Relaxed structures: GaAs/In0.375Al0.125Ga0.5As on GaAs(001)

Each layer is strained to the substrate's lattice, and an alloy is one quasirandom cell.

Bulk In0.375Al0.125Ga0.5As, strained in its (001) plane (2 Al, 16 As, 8 Ga and 6 In atoms), relaxed in r2SCAN+rVV10:
32
Lattice="7.9917 0 0 0 7.9917 0 0 0 11.9527" pbc="T T T"
In 0 4.019 0.692
Ga 4.001 4.033 0.69
In 3.998 7.975 0.701
In 7.988 7.964 0.695
As 2.106 4.092 2.208
As 5.891 4.084 2.214
As 1.995 7.9 2.335
As 5.995 7.897 2.339
In 2.039 2.038 3.787
In 5.955 2.033 3.793
Al 2.029 5.956 3.776
Ga 5.954 5.95 3.788
As 0 5.884 5.163
As 3.989 5.986 5.279
As 0.002 2.103 5.353
As 3.996 1.991 5.466
Ga 3.997 4.032 6.778
Ga 7.99 4.042 6.77
In 0.002 7.943 6.772
Ga 3.999 7.945 6.786
As 1.999 4.009 8.193
As 5.992 4.017 8.194
As 2.103 7.978 8.301
As 5.895 7.979 8.301
Al 2.029 2.03 9.658
Ga 5.956 2.036 9.658
Ga 2.034 5.959 9.654
Ga 5.961 5.964 9.66
As 7.99 1.996 11.018
As 0.003 5.992 10.984
As 3.991 2.107 11.138
As 3.996 5.902 11.1

A superlattice of the two layers (3 Al, 48 As, 34 Ga and 11 In atoms), relaxed in r2SCAN:
96
Lattice="7.9917 0 0 0 7.9917 0 0 0 34.882" pbc="T T T"
Ga 3.997 4.04 0.74
Ga 7.99 4.038 0.73
Ga -0.001 7.942 0.69
Ga 3.998 7.942 0.728
As 1.996 4.024 2.136
As 5.996 4.023 2.137
As 1.99 7.958 2.118
As 6.003 7.96 2.12
Ga 1.996 1.993 3.503
Ga 5.997 1.993 3.505
Ga 1.995 5.995 3.559
Ga 5.997 5.995 3.559
As 0.001 1.995 4.919
As 3.996 1.994 4.916
As 0.001 5.994 4.956
As 3.996 5.995 4.952
Ga 0 0.006 6.339
Ga 3.996 0.006 6.339
Ga 0.001 3.987 6.338
Ga 3.996 3.988 6.338
As 1.997 0.003 7.741
As 5.995 0.003 7.741
As 1.996 3.991 7.745
As 5.997 3.991 7.745
Ga 1.995 1.995 9.147
Ga 5.998 1.995 9.147
Ga 1.995 5.996 9.146
Ga 5.998 5.996 9.146
As 3.997 1.996 10.538
As 3.997 5.995 10.546
As 0.001 1.988 10.554
As 0.001 6.003 10.562
Ga 3.997 0.006 11.944
Ga 0.001 3.99 11.945
Ga 3.997 3.99 11.938
Ga 0.001 0.006 11.985
As 2.002 3.984 13.341
As 5.991 3.985 13.341
As 2.021 0.014 13.374
As 5.973 0.014 13.374
Ga 2.016 5.981 14.737
Ga 5.978 5.981 14.739
Ga 2.018 2.014 14.79
Ga 5.977 2.014 14.788
As 0.002 5.992 16.08
As 0.001 1.996 16.155
As 3.998 2.084 16.236
As 3.996 5.926 16.158
In 0.001 4.029 17.745
Ga 3.999 4.045 17.692
In 3.996 7.965 17.749
In 7.991 7.954 17.747
As 2.119 4.101 19.229
As 5.877 4.091 19.232
As 1.996 7.894 19.373
As 5.993 7.892 19.374
In 2.041 2.044 20.798
In 5.95 2.038 20.803
Ga 5.949 5.947 20.811
Al 2.03 5.952 20.802
As 7.99 5.879 22.172
As 3.987 5.985 22.293
As 0.001 2.106 22.353
As 3.995 1.991 22.472
Ga 3.995 4.029 23.778
Ga 7.989 4.039 23.772
In 0.002 7.944 23.766
Ga 3.998 7.945 23.785
As 1.998 4.008 25.183
As 5.989 4.017 25.183
As 2.102 7.98 25.292
As 5.894 7.981 25.29
Al 2.029 2.032 26.639
Ga 5.953 2.038 26.638
Ga 2.034 5.958 26.634
Ga 5.958 5.964 26.641
As 7.989 1.998 27.983
As 0.001 5.989 27.95
As 3.99 2.116 28.114
As 3.995 5.894 28.077
In -0.001 4.018 29.601
Ga 4.001 4.034 29.629
In 3.997 7.977 29.606
In 7.988 7.965 29.597
As 2.088 4.091 31.129
As 5.909 4.085 31.135
As 1.993 7.901 31.223
As 5.995 7.899 31.227
In 2.015 2.025 32.685
In 5.977 2.021 32.69
Al 2.012 5.971 32.67
Ga 5.976 5.968 32.684
As 0.003 5.965 34.092
As 3.99 5.985 34.125
As 0.001 2.013 34.286
As 3.995 2 34.322
